Relaxed structures: Ir5In2Sn5

One point defect at a time was put into Ir5In2Sn5: Sn vacancy (site 1 of 2); In-on-Ir antisite (9-fold site). The perfect cell has 36 atoms. Its lattice was held, and the atoms relaxed.

Ir5In2Sn5 (I4mm), relaxed in r2SCAN:
{"group": "I4mm", "cell": {"a": 8.596, "c": 6.467}, "sites": [["In", "4b", 0, 0.5, 0.0763], ["Ir", "2a", 0, 0, 0.9963], ["Ir", "8d", 0, 0.2373, 0.316], ["Sn", "2a", 0, 0, 0.5985], ["Sn", "8c", 0.2167, 0.2167, 0.9875]]}

Ir5In2Sn5 (I4mm), relaxed in PBEsol:
{"group": "I4mm", "cell": {"a": 8.565, "c": 6.435}, "sites": [["In", "4b", 0, 0.5, 0.077], ["Ir", "2a", 0, 0, 0.0001], ["Ir", "8d", 0, 0.2365, 0.3158], ["Sn", "2a", 0, 0, 0.6006], ["Sn", "8c", 0.2166, 0.2166, 0.9859]]}

Ir5In2Sn5 (I4mm), relaxed in r2SCAN+SOC:
{"group": "I4mm", "cell": {"a": 8.595, "c": 6.468}, "sites": [["In", "4b", 0, 0.5, 0.4238], ["Ir", "2a", 0, 0, 0.0031], ["Ir", "8d", 0, 0.2372, 0.684], ["Sn", "2a", 0, 0, 0.4012], ["Sn", "8c", 0.2166, 0.2166, 0.0127]]}

A neutral Sn vacancy (site 1 of 2) in Ir5In2Sn5 (I4mm), 36-atom cell, relaxed in r2SCAN:
{"group": "I4mm", "cell": {"a": 8.596, "c": 19.4}, "sites": [["In", "4b", 0, 0.5, 0.1423], ["In", "4b", 0, 0.5, 0.3062], ["In", "4b", 0, 0.5, 0.4742], ["Ir", "2a", 0, 0, 0.3338], ["Ir", "2a", 0, 0, 0.6657], ["Ir", "2a", 0, 0, 0.9904], ["Ir", "8d", 0, 0.2353, 0.2293], ["Ir", "8d", 0, 0.2377, 0.5611], ["Ir", "8d", 0, 0.2397, 0.8924], ["Sn", "2a", 0, 0, 0.4672], ["Sn", "2a", 0, 0, 0.7984], ["Sn", "8c", 0.2115, 0.2115, 0.0088], ["Sn", "8c", 0.2162, 0.2162, 0.3392], ["Sn", "8c", 0.2202, 0.2202, 0.6703]]}

A neutral Sn vacancy (site 1 of 2) in Ir5In2Sn5 (I4mm), 36-atom cell, relaxed in PBEsol:
{"group": "I4mm", "cell": {"a": 8.565, "c": 19.306}, "sites": [["In", "4b", 0, 0.5, 0.1421], ["In", "4b", 0, 0.5, 0.3059], ["In", "4b", 0, 0.5, 0.4739], ["Ir", "2a", 0, 0, 0.3326], ["Ir", "2a", 0, 0, 0.6645], ["Ir", "2a", 0, 0, 0.9899], ["Ir", "8d", 0, 0.234, 0.2291], ["Ir", "8d", 0, 0.237, 0.5612], ["Ir", "8d", 0, 0.2388, 0.8926], ["Sn", "2a", 0, 0, 0.4665], ["Sn", "2a", 0, 0, 0.7978], ["Sn", "8c", 0.2114, 0.2114, 0.0093], ["Sn", "8c", 0.2161, 0.2161, 0.3395], ["Sn", "8c", 0.2199, 0.2199, 0.6708]]}

A neutral Sn vacancy (site 1 of 2) in Ir5In2Sn5 (I4mm), 36-atom cell, relaxed in r2SCAN+SOC:
{"group": "I4mm", "cell": {"a": 8.595, "c": 19.404}, "sites": [["In", "4b", 0, 0.5, 0.1421], ["In", "4b", 0, 0.5, 0.3062], ["In", "4b", 0, 0.5, 0.4741], ["Ir", "2a", 0, 0, 0.3338], ["Ir", "2a", 0, 0, 0.6657], ["Ir", "2a", 0, 0, 0.9902], ["Ir", "8d", 0, 0.2348, 0.2293], ["Ir", "8d", 0, 0.2376, 0.5611], ["Ir", "8d", 0, 0.2395, 0.8924], ["Sn", "2a", 0, 0, 0.4671], ["Sn", "2a", 0, 0, 0.7984], ["Sn", "8c", 0.2114, 0.2114, 0.009], ["Sn", "8c", 0.2163, 0.2163, 0.3392], ["Sn", "8c", 0.2202, 0.2202, 0.6702]]}

A neutral In-on-Ir antisite (9-fold site) in Ir5In2Sn5 (I4mm), 36-atom cell, relaxed in r2SCAN:
{"group": "I4mm", "cell": {"a": 8.596, "c": 19.4}, "sites": [["In", "2a", 0, 0, 0.9989], ["In", "4b", 0, 0.5, 0.1427], ["In", "4b", 0, 0.5, 0.3094], ["In", "4b", 0, 0.5, 0.4787], ["Ir", "2a", 0, 0, 0.3354], ["Ir", "2a", 0, 0, 0.6715], ["Ir", "8d", 0, 0.2352, 0.5637], ["Ir", "8d", 0, 0.2395, 0.8973], ["Ir", "8d", 0, 0.24, 0.2296], ["Sn", "2a", 0, 0, 0.1413], ["Sn", "2a", 0, 0, 0.4671], ["Sn", "2a", 0, 0, 0.8033], ["Sn", "8c", 0.2169, 0.2169, 0.3347], ["Sn", "8c", 0.217, 0.217, 0.6704], ["Sn", "8c", 0.2373, 0.2373, 0.9943]]}

A neutral In-on-Ir antisite (9-fold site) in Ir5In2Sn5 (I4mm), 36-atom cell, relaxed in PBEsol:
{"group": "I4mm", "cell": {"a": 8.565, "c": 19.306}, "sites": [["In", "2a", 0, 0, 0.9982], ["In", "4b", 0, 0.5, 0.1426], ["In", "4b", 0, 0.5, 0.3091], ["In", "4b", 0, 0.5, 0.4783], ["Ir", "2a", 0, 0, 0.3341], ["Ir", "2a", 0, 0, 0.6703], ["Ir", "8d", 0, 0.2344, 0.5639], ["Ir", "8d", 0, 0.2389, 0.897], ["Ir", "8d", 0, 0.2391, 0.2296], ["Sn", "2a", 0, 0, 0.1401], ["Sn", "2a", 0, 0, 0.4664], ["Sn", "2a", 0, 0, 0.8026], ["Sn", "8c", 0.2169, 0.2169, 0.3353], ["Sn", "8c", 0.2171, 0.2171, 0.6709], ["Sn", "8c", 0.2364, 0.2364, 0.9951]]}

A neutral In-on-Ir antisite (9-fold site) in Ir5In2Sn5 (I4mm), 36-atom cell, relaxed in r2SCAN+SOC:
{"group": "I4mm", "cell": {"a": 8.595, "c": 19.404}, "sites": [["In", "2a", 0, 0, 0.999], ["In", "4b", 0, 0.5, 0.1426], ["In", "4b", 0, 0.5, 0.3094], ["In", "4b", 0, 0.5, 0.4786], ["Ir", "2a", 0, 0, 0.3352], ["Ir", "2a", 0, 0, 0.6711], ["Ir", "8d", 0, 0.2354, 0.5636], ["Ir", "8d", 0, 0.2393, 0.8972], ["Ir", "8d", 0, 0.24, 0.2295], ["Sn", "2a", 0, 0, 0.1411], ["Sn", "2a", 0, 0, 0.467], ["Sn", "2a", 0, 0, 0.8031], ["Sn", "8c", 0.217, 0.217, 0.6705], ["Sn", "8c", 0.2171, 0.2171, 0.3348], ["Sn", "8c", 0.2369, 0.2369, 0.9946]]}
